Relaxed point defects in In2O3 (Ia-3)

Each is one defect in a periodic cell, named by the atoms that it adds and removes. Nearby atoms may have rearranged, and its site needn't be the most stable one. Unless it was free, the lattice is the bulk crystal's, which may come from another functional.

One interstitial N atom (In32NO48, charge -2, atomic moments summing to 0.8 μB), loosely relaxed in r2SCAN:
81
Lattice="0 0 -10.1577 0 10.1577 0 10.1577 0 0" pbc="T T T"
In 7.651 2.179 -10.126
In 2.53 2.845 -10.126
In 2.565 7.944 -10.116
In 5.109 10.133 -10.125
In 7.55 7.236 -10.042
O 8.906 8.798 -9.422
O 3.678 1.313 -9.176
O 6.515 3.689 -9.172
O 1.405 6.411 -9.202
O 8.831 5.865 -8.905
O 5.795 6.336 -8.873
O 9.212 1.376 -8.82
O 0.951 3.632 -8.843
O 4.149 8.73 -8.782
O 6.461 0.915 -8.713
O 3.703 4.037 -8.717
O 1.391 9.174 -8.72
In 10.03 7.581 -7.969
In 5.127 2.519 -7.945
In 7.991 9.966 -7.67
In 2.18 5.088 -7.645
In 7.244 5.268 -7.565
N 7.618 7.616 -7.617
In 2.898 10.146 -7.59
In 10.109 2.557 -7.29
In 5.205 7.654 -7.266
O 1.375 1.039 -6.519
O 8.775 4.161 -6.522
O 3.687 6.06 -6.515
O 0.929 6.504 -6.453
O 4.127 1.445 -6.393
O 6.024 3.7 -6.415
O 9.441 8.899 -6.362
O 6.404 9.369 -6.331
O 8.721 1.388 -6.064
O 1.4 3.764 -6.059
O 3.672 8.824 -6.033
O 6.329 6.436 -5.813
In 7.686 7.998 -5.193
In 2.547 2.231 -5.11
In 7.585 2.898 -5.109
In 4.99 5.068 -5.054
In 10.127 5.101 -5.11
In 2.513 7.291 -5.119
In 5.06 0.01 -4.989
In 0.033 0.107 -5.042
O 8.729 6.453 -4.154
O 6.519 1.364 -4.054
O 3.622 3.735 -4.08
O 1.458 8.844 -4.1
O 9.174 3.67 -3.77
O 1.012 1.469 -3.726
O 1.308 6.055 -3.679
O 4.041 6.521 -3.713
O 6.066 8.727 -3.677
O 8.834 9.216 -3.654
O 3.737 0.999 -3.623
O 6.394 4.109 -3.637
In 5.108 2.535 -2.854
In 10.149 7.644 -2.894
In 7.948 5.111 -2.568
In 2.843 5.102 -2.545
In 2.235 10.133 -2.532
In 7.287 10.123 -2.509
In 10.127 2.541 -2.223
In 5.087 7.59 -2.184
O 1.341 4.077 -1.455
O 8.842 0.967 -1.44
O 4.066 3.607 -1.352
O 6.402 6.019 -1.424
O 9.169 6.507 -1.401
O 1.037 8.713 -1.364
O 3.77 9.179 -1.398
O 6.062 1.407 -1.308
O 1.455 1.341 -0.997
O 8.716 3.713 -1.024
O 3.62 6.391 -0.977
O 6.507 8.781 -0.924
In 0.019 5.067 -0.089
In 0.088 0.008 -0.023
In 5.045 4.97 -0.035

One interstitial N atom (In32NO48, atomic moments summing to 0.8 μB), loosely relaxed in r2SCAN:
81
Lattice="0 0 -10.1577 0 10.1577 0 10.1577 0 0" pbc="T T T"
O 3.76 1.444 -9.236
O 6.501 3.774 -9.225
O 1.364 6.502 -9.205
O 8.741 8.778 -9.179
O 0.975 3.694 -8.851
O 9.186 1.437 -8.837
O 3.73 4.173 -8.751
O 8.743 5.956 -8.819
O 6.039 6.535 -8.831
O 4.127 8.767 -8.842
N 1.503 9.592 -8.835
O 6.443 0.993 -8.747
In 5.113 2.607 -7.999
In 9.912 7.411 -7.866
O 1.226 8.866 -7.742
In 7.964 0.013 -7.626
In 3.063 0.154 -7.577
In 2.182 5.122 -7.643
In 7.238 5.083 -7.624
In 0.024 2.558 -7.303
In 5.081 7.663 -7.289
O 1.399 1.05 -6.488
O 8.817 4.131 -6.527
O 3.723 6.101 -6.529
O 6.404 9.234 -6.513
O 4.188 1.534 -6.392
O 6.048 3.695 -6.432
O 0.925 6.447 -6.401
O 9.092 8.711 -6.386
O 8.756 1.357 -6.074
O 1.436 3.766 -6.069
O 6.495 6.451 -6.065
O 3.703 8.88 -6.035
In 0.028 0.001 -5.142
In 5.103 0.047 -5.065
In 2.538 2.247 -5.068
In 7.628 2.901 -5.108
In 0.007 5.06 -5.059
In 5.066 5.121 -5.096
In 2.519 7.326 -5.139
In 7.584 7.985 -5.054
O 6.523 1.38 -4.118
O 3.66 3.783 -4.122
O 8.721 6.429 -4.123
O 1.427 8.842 -4.143
O 0.962 1.438 -3.757
O 9.18 3.659 -3.751
O 4.099 6.555 -3.768
O 3.747 1.016 -3.656
O 6.42 4.144 -3.686
O 1.344 6.08 -3.671
O 6.049 8.772 -3.733
O 8.828 9.221 -3.662
In 5.091 2.583 -2.894
In 10.154 7.638 -2.922
In 2.196 0.03 -2.567
In 7.284 0.035 -2.562
In 2.886 5.12 -2.569
In 7.953 5.096 -2.559
In 0.009 2.555 -2.219
In 5.066 7.655 -2.218
O 1.352 4.135 -1.462
O 6.399 6.075 -1.458
O 8.81 0.998 -1.448
O 6.066 1.462 -1.363
O 4.114 3.7 -1.364
O 9.179 6.531 -1.37
O 0.977 8.739 -1.383
O 3.743 9.227 -1.446
O 1.428 1.372 -1.002
O 8.741 3.757 -1.002
O 3.643 6.454 -0.989
O 6.513 8.847 -0.99
In 10.099 0.002 -0.077
In 0.02 5.104 -0.062
In 5.099 0.037 -0.03
In 7.628 2.231 -0.012
In 2.548 2.907 -0.027
In 5.068 5.117 -0.019
In 7.595 7.285 -0.043
In 2.549 7.991 -0.035

One interstitial N atom (In32NO48, charge +2, atomic moments summing to 0.8 μB), loosely relaxed in r2SCAN:
81
Lattice="0 0 -10.1577 0 10.1577 0 10.1577 0 0" pbc="T T T"
O 3.677 1.34 -9.209
O 6.486 3.748 -9.191
O 8.8 8.804 -9.164
O 1.385 6.54 -9.15
O 9.097 1.51 -8.908
O 4.065 8.67 -8.867
O 0.966 3.71 -8.84
O 8.778 5.999 -8.752
O 6.036 6.513 -8.824
O 6.385 0.956 -8.727
O 3.721 4.111 -8.742
O 1.307 9.367 -8.415
In 5.084 2.572 -7.97
In 10.02 7.484 -7.865
N 0.504 0.009 -7.63
In 7.956 0.002 -7.62
In 2.203 5.079 -7.619
In 7.228 5.079 -7.619
In 3.219 10.155 -7.617
In 10.018 2.674 -7.373
In 5.086 7.585 -7.268
O 1.306 0.779 -6.815
O 8.778 4.16 -6.486
O 3.722 6.046 -6.496
O 6.389 9.202 -6.511
O 4.067 1.485 -6.37
O 6.036 3.645 -6.414
O 0.967 6.446 -6.397
O 9.106 8.656 -6.334
O 8.801 1.356 -6.076
O 1.385 3.615 -6.089
O 6.488 6.411 -6.046
O 3.682 8.815 -6.026
In 7.613 2.888 -5.078
In 5.084 5.091 -5.071
In 2.536 7.274 -5.065
In 5.094 0.007 -5.042
In 2.578 2.271 -4.996
In 0.001 5.053 -5.049
In 7.567 7.917 -5.029
In 10.029 10.122 -4.969
O 6.515 1.344 -4.122
O 3.67 3.777 -4.093
O 8.734 6.4 -4.092
O 1.394 8.825 -4.098
O 0.978 1.414 -3.819
O 9.19 3.635 -3.754
O 6.424 4.114 -3.658
O 4.107 6.516 -3.741
O 6.032 8.735 -3.727
O 3.741 0.991 -3.636
O 1.344 6.046 -3.647
O 8.781 9.141 -3.573
In 5.1 2.565 -2.877
In 0 7.594 -2.861
In 2.206 0.001 -2.539
In 7.236 0 -2.541
In 2.89 5.079 -2.54
In 7.958 5.08 -2.541
In 0 2.565 -2.22
In 5.1 7.594 -2.203
O 8.78 1.019 -1.51
O 6.03 1.422 -1.353
O 1.344 4.112 -1.433
O 6.424 6.045 -1.423
O 3.74 9.167 -1.444
O 4.106 3.642 -1.339
O 9.191 6.525 -1.328
O 0.976 8.746 -1.26
O 1.392 1.333 -0.979
O 8.733 3.76 -0.991
O 3.669 6.381 -0.988
O 6.515 8.815 -0.957
In 10.026 0.04 -0.112
In 7.562 2.245 -0.055
In 2.576 7.887 -0.085
In 2.536 2.884 -0.014
In 0 5.104 -0.032
In 5.083 5.067 -0.01
In 7.613 7.27 -0.002
In 5.092 10.15 -0.037

One interstitial Ni atom (In32NiO48, charge +2, atomic moments summing to 2 μB), loosely relaxed in r2SCAN:
81
Lattice="0 0 -10.1577 0 10.1577 0 10.1577 0 0" pbc="T T T"
In 5.068 10.149 -10.155
O 3.489 1.322 -9.169
O 6.496 3.73 -9.192
O 1.418 6.425 -9.177
O 8.68 8.756 -9.175
Ni 1.231 1.22 -8.937
O 9.315 1.349 -8.847
O 0.993 3.5 -8.839
O 3.742 4.111 -8.761
O 6.05 6.497 -8.823
O 4.108 8.713 -8.803
O 1.319 9.312 -8.814
O 6.424 0.986 -8.745
O 8.828 6.004 -8.743
In 5.065 2.548 -7.953
In 10.138 7.593 -7.956
In 2.209 5.065 -7.615
In 7.251 5.082 -7.623
In 7.958 10.151 -7.617
In 2.994 10.031 -7.506
In 5.108 7.587 -7.265
In 10.034 2.656 -7.174
O 1.324 0.992 -6.673
O 8.767 4.17 -6.458
O 3.741 6.032 -6.516
O 6.423 9.192 -6.513
O 4.114 1.402 -6.422
O 6.033 3.648 -6.422
O 0.972 6.495 -6.433
O 9.201 8.748 -6.437
O 8.715 1.36 -6.058
O 1.403 3.74 -6.05
O 6.511 6.417 -6.049
O 3.708 8.766 -5.992
In 10.149 0.008 -5.096
In 2.549 2.209 -5.098
In 7.589 2.898 -5.056
In 5.085 5.084 -5.079
In 10.153 5.099 -5.063
In 2.542 7.249 -5.08
In 7.617 7.962 -5.087
In 5.102 10.153 -5.064
O 1.421 8.828 -4.161
O 6.498 1.34 -4.113
O 3.649 3.74 -4.131
O 8.719 6.42 -4.119
O 3.731 0.972 -3.668
O 0.987 1.418 -3.74
O 9.193 3.651 -3.741
O 6.418 4.114 -3.654
O 1.341 6.05 -3.666
O 4.115 6.509 -3.745
O 6.045 8.718 -3.743
O 8.814 9.202 -3.657
In 5.084 2.541 -2.914
In 10.145 7.597 -2.945
In 2.899 5.107 -2.576
In 2.208 10.137 -2.571
In 7.219 10.144 -2.567
In 7.963 5.076 -2.546
In 10.151 2.547 -2.207
In 5.077 7.616 -2.2
O 8.756 0.989 -1.484
O 1.359 4.106 -1.451
O 4.17 3.705 -1.396
O 6.421 6.044 -1.445
O 0.989 8.681 -1.408
O 3.727 9.2 -1.415
O 6.003 1.42 -1.335
O 9.202 6.507 -1.35
O 8.748 3.727 -0.964
O 3.651 6.422 -0.971
O 6.507 8.814 -0.961
O 1.35 1.317 -0.849
In 9.897 9.898 -0.266
In 2.654 2.993 -0.129
In 7.594 2.208 -0.026
In 0.008 5.069 -0.015
In 5.1 5.1 -0.011
In 7.597 7.218 -0.019
In 2.547 7.956 -0.013

One interstitial Ni atom (In32NiO48, charge +4), loosely relaxed in r2SCAN:
81
Lattice="0 0 -10.1577 0 10.1577 0 10.1577 0 0" pbc="T T T"
O 3.625 1.365 -9.19
O 6.494 3.808 -9.222
O 1.428 6.412 -9.179
O 8.441 8.74 -8.953
O 4.018 8.758 -8.87
O 6.365 1.06 -8.758
O 9.179 1.428 -8.822
O 0.966 3.67 -8.813
O 3.767 4.165 -8.753
O 6.283 6.795 -8.739
O 1.27 9.222 -8.742
O 8.74 6.283 -8.442
In 5.019 2.569 -7.964
In 0.226 7.631 -7.884
In 2.86 0.042 -7.64
In 7.883 0.225 -7.603
In 7.353 4.851 -7.632
In 2.218 5.035 -7.596
Ni 7.618 7.617 -7.618
In 4.852 7.602 -7.352
In 0.058 2.507 -7.271
O 6.495 8.952 -6.792
O 1.311 0.911 -6.483
O 8.87 4.016 -6.477
O 3.808 6.012 -6.493
O 8.952 8.439 -6.496
O 4.112 1.406 -6.423
O 6.056 3.649 -6.413
O 1.06 6.476 -6.366
O 6.795 6.494 -6.283
O 3.649 8.822 -6.056
O 8.742 1.268 -6.013
O 1.453 3.712 -6.046
In 5.004 0.002 -5.056
In 2.534 2.179 -5.06
In 5.055 5.003 -5.076
In 0.003 0.022 -5.004
In 7.639 2.858 -5.035
In 0.037 5.04 -5.041
In 2.569 7.27 -5.02
In 7.602 7.884 -4.852
O 6.482 1.31 -4.164
O 3.646 3.723 -4.111
O 1.405 8.811 -4.111
O 8.757 6.365 -4.017
O 4.166 6.481 -3.767
O 6.012 8.741 -3.807
O 0.967 1.43 -3.723
O 9.189 3.625 -3.713
O 6.422 4.111 -3.672
O 3.722 0.967 -3.647
O 1.365 6.046 -3.626
O 8.822 9.179 -3.649
In 5.06 2.533 -2.897
In 0.041 7.595 -2.859
In 7.272 0.058 -2.568
In 2.18 0.017 -2.533
In 7.965 5.019 -2.509
In 2.898 5.059 -2.545
In 0.018 2.544 -2.181
In 5.036 7.639 -2.218
O 3.713 9.188 -1.452
O 8.814 0.966 -1.406
O 6.047 1.452 -1.365
O 4.11 3.646 -1.355
O 1.356 4.11 -1.431
O 6.414 6.055 -1.428
O 9.224 6.493 -1.269
O 0.911 8.753 -1.31
O 6.479 8.869 -1.06
O 1.432 1.354 -0.967
O 3.672 6.423 -0.967
O 8.754 3.767 -0.913
In 7.633 7.351 -0.226
In 5.075 5.054 -0.074
In 2.509 7.964 -0.058
In 5.041 0.037 -0.037
In 0.022 0.073 -0.002
In 7.596 2.218 -0.042
In 2.544 2.897 -0.018
In 0.074 5.075 -0.023

One interstitial Ni atom (In32NiO48), loosely relaxed in r2SCAN:
81
Lattice="0 0 -10.1577 0 10.1577 0 10.1577 0 0" pbc="T T T"
O 3.699 1.36 -9.233
O 6.492 3.744 -9.208
O 1.433 6.402 -9.226
O 8.736 8.795 -9.235
O 9.162 1.452 -8.855
O 0.962 3.667 -8.838
O 8.779 5.986 -8.799
O 6.038 6.507 -8.827
O 4.134 8.712 -8.843
O 1.35 9.223 -8.753
O 6.423 0.961 -8.741
O 3.734 4.114 -8.741
In 5.094 2.553 -7.984
In 10.123 7.478 -8.049
In 3.009 0.004 -7.676
In 2.196 5.064 -7.62
In 7.248 5.083 -7.631
In 7.959 10.149 -7.634
In 10.111 2.581 -7.307
In 5.083 7.615 -7.273
Ni 0.4 9.71 -6.872
O 1.443 1.088 -6.725
O 8.795 4.141 -6.515
O 3.714 6.073 -6.518
O 9.1 8.561 -6.5
O 6.427 9.189 -6.496
O 4.16 1.436 -6.429
O 6.016 3.682 -6.435
O 0.957 6.461 -6.446
O 1.407 3.724 -6.053
O 6.487 6.416 -6.051
O 3.673 8.833 -6.057
O 8.683 1.385 -6.039
In 5.092 0.006 -5.08
In 2.564 2.201 -5.126
In 7.573 2.924 -5.09
In 5.041 5.101 -5.093
In 10.15 5.073 -5.084
In 2.487 7.331 -5.112
In 7.589 7.934 -5.062
In 9.991 0.158 -4.708
O 6.504 1.351 -4.098
O 3.644 3.747 -4.13
O 8.729 6.415 -4.111
O 1.415 8.843 -4.029
O 4.076 6.529 -3.763
O 3.739 0.981 -3.673
O 1.031 1.525 -3.699
O 9.17 3.649 -3.748
O 6.392 4.134 -3.667
O 1.333 6.049 -3.678
O 6.025 8.734 -3.74
O 8.741 9.126 -3.56
In 5.065 2.556 -2.894
In 0.019 7.592 -2.863
In 2.876 5.09 -2.566
In 7.946 5.084 -2.556
In 2.23 0.017 -2.511
In 7.217 0.009 -2.514
In 10.153 2.585 -2.174
In 5.057 7.614 -2.214
O 8.815 0.981 -1.47
O 4.099 3.666 -1.357
O 1.346 4.126 -1.438
O 6.403 6.049 -1.445
O 9.183 6.494 -1.351
O 3.751 9.195 -1.422
O 6.033 1.445 -1.341
O 0.971 8.738 -1.327
O 1.419 1.355 -0.966
O 8.711 3.747 -0.987
O 3.645 6.421 -0.986
O 6.487 8.811 -0.976
In 10.141 0.009 -0.023
In 7.606 2.207 -0.016
In 2.54 2.891 -0.004
In 5.066 5.085 -0.013
In 10.155 5.063 -0.034
In 7.6 7.265 -0.029
In 2.542 7.961 -0.014
In 5.096 10.156 -0.012

One interstitial Ni atom (In32NiO48, charge +1, atomic moments summing to 1 μB), loosely relaxed in r2SCAN:
81
Lattice="0 0 -10.1577 0 10.1577 0 10.1577 0 0" pbc="T T T"
O 3.697 1.374 -9.234
O 6.49 3.745 -9.21
O 1.423 6.422 -9.223
O 8.749 8.771 -9.177
O 9.154 1.44 -8.836
O 0.966 3.672 -8.844
O 8.764 5.951 -8.805
O 6.038 6.507 -8.823
O 4.126 8.727 -8.841
O 6.405 0.973 -8.743
O 3.731 4.123 -8.747
O 1.375 9.297 -8.728
In 5.085 2.572 -7.986
In 10.079 7.392 -8.04
In 3.044 0.044 -7.659
In 7.91 0.012 -7.634
In 2.203 5.064 -7.622
In 7.236 5.067 -7.624
In 10.13 2.583 -7.311
In 5.075 7.612 -7.278
Ni 0.381 9.632 -7.086
O 1.401 1.028 -6.648
O 8.797 4.119 -6.513
O 3.711 6.073 -6.512
O 6.426 9.182 -6.49
O 4.153 1.454 -6.419
O 6.027 3.667 -6.427
O 0.942 6.462 -6.442
O 9.144 8.668 -6.397
O 1.413 3.72 -6.058
O 6.49 6.417 -6.054
O 3.666 8.84 -6.056
O 8.745 1.343 -6.024
In 5.085 0.009 -5.069
In 2.569 2.215 -5.105
In 7.592 2.907 -5.086
In 5.05 5.098 -5.088
In 10.152 5.063 -5.072
In 2.499 7.323 -5.106
In 7.563 7.929 -5.032
In 10.032 0.126 -4.774
O 6.51 1.349 -4.111
O 3.648 3.755 -4.125
O 8.729 6.416 -4.111
O 1.391 8.862 -4.069
O 4.084 6.536 -3.762
O 3.738 0.985 -3.665
O 1.016 1.502 -3.722
O 9.175 3.644 -3.748
O 6.402 4.129 -3.671
O 1.336 6.065 -3.678
O 6.021 8.743 -3.728
O 8.756 9.145 -3.586
In 5.073 2.562 -2.894
In 0.011 7.598 -2.864
In 2.881 5.097 -2.564
In 7.944 5.081 -2.555
In 2.224 0.021 -2.515
In 7.227 0.013 -2.52
In 10.151 2.572 -2.183
In 5.058 7.616 -2.204
O 8.812 0.975 -1.457
O 1.345 4.12 -1.453
O 4.102 3.671 -1.36
O 6.403 6.053 -1.447
O 3.741 9.196 -1.424
O 6.038 1.447 -1.349
O 9.181 6.503 -1.347
O 0.972 8.737 -1.314
O 1.413 1.354 -0.973
O 8.714 3.741 -0.994
O 3.643 6.425 -0.982
O 6.497 8.82 -0.967
In 0.002 5.056 -0.055
In 5.088 0.009 -0.026
In 10.13 0.01 -0.028
In 7.602 2.214 -0.021
In 2.543 2.897 -0.02
In 5.067 5.089 -0.017
In 7.591 7.262 -0.028
In 2.55 7.965 -0.009

One interstitial Ni atom (In32NiO48, charge +3, atomic moments summing to 1 μB), loosely relaxed in r2SCAN:
81
Lattice="0 0 -10.1577 0 10.1577 0 10.1577 0 0" pbc="T T T"
In 10.156 0.045 -10.154
O 3.636 1.355 -9.195
O 6.484 3.759 -9.225
O 1.412 6.426 -9.175
O 8.526 8.76 -9.009
O 4.038 8.748 -8.86
O 9.191 1.44 -8.82
O 0.96 3.677 -8.816
O 6.14 6.606 -8.812
O 6.386 1.022 -8.743
O 3.75 4.146 -8.744
O 1.301 9.227 -8.749
O 8.719 6.28 -8.458
In 5.03 2.549 -7.97
In 0.196 7.667 -7.879
In 2.874 0.034 -7.635
In 7.935 0.201 -7.592
In 7.301 4.876 -7.643
In 2.204 5.043 -7.6
Ni 7.618 7.617 -7.617
In 4.883 7.568 -7.356
In 0.048 2.527 -7.265
O 6.517 8.955 -6.777
O 1.328 0.93 -6.491
O 8.849 4.054 -6.492
O 3.777 6.008 -6.487
O 4.118 1.4 -6.419
O 6.044 3.637 -6.416
O 1.04 6.486 -6.375
O 9.096 8.628 -6.423
O 6.709 6.474 -6.226
O 3.666 8.809 -6.06
O 8.751 1.318 -6.01
O 1.441 3.721 -6.041
In 2.529 2.183 -5.06
In 5.079 5.032 -5.082
In 0.024 5.054 -5.051
In 5.009 10.156 -5.052
In 7.634 2.869 -5.045
In 2.563 7.268 -5.027
In 0.001 10.144 -5.042
In 7.631 7.92 -4.899
O 6.483 1.312 -4.159
O 3.656 3.728 -4.119
O 1.422 8.807 -4.099
O 8.756 6.383 -4.037
O 4.16 6.486 -3.767
O 6.024 8.742 -3.807
O 0.957 1.417 -3.732
O 9.191 3.635 -3.716
O 6.426 4.107 -3.674
O 3.721 0.971 -3.644
O 1.36 6.041 -3.626
O 8.824 9.18 -3.614
In 5.062 2.54 -2.892
In 0.036 7.597 -2.855
In 7.269 0.047 -2.56
In 2.175 0.017 -2.531
In 7.966 5.03 -2.518
In 2.903 5.059 -2.546
In 0.016 2.536 -2.186
In 5.042 7.636 -2.222
O 6.411 6.054 -1.463
O 3.718 9.193 -1.451
O 8.809 0.97 -1.404
O 6.044 1.441 -1.362
O 1.357 4.105 -1.434
O 4.121 3.66 -1.346
O 9.211 6.492 -1.271
O 0.917 8.748 -1.31
O 1.422 1.348 -0.959
O 3.655 6.427 -0.978
O 6.479 8.851 -1.041
O 8.753 3.764 -0.919
In 7.605 7.314 -0.178
In 2.515 7.966 -0.051
In 5.054 0.022 -0.027
In 7.601 2.208 -0.033
In 2.549 2.894 -0.018
In 0.069 5.078 -0.026
In 5.077 5.091 -0.035
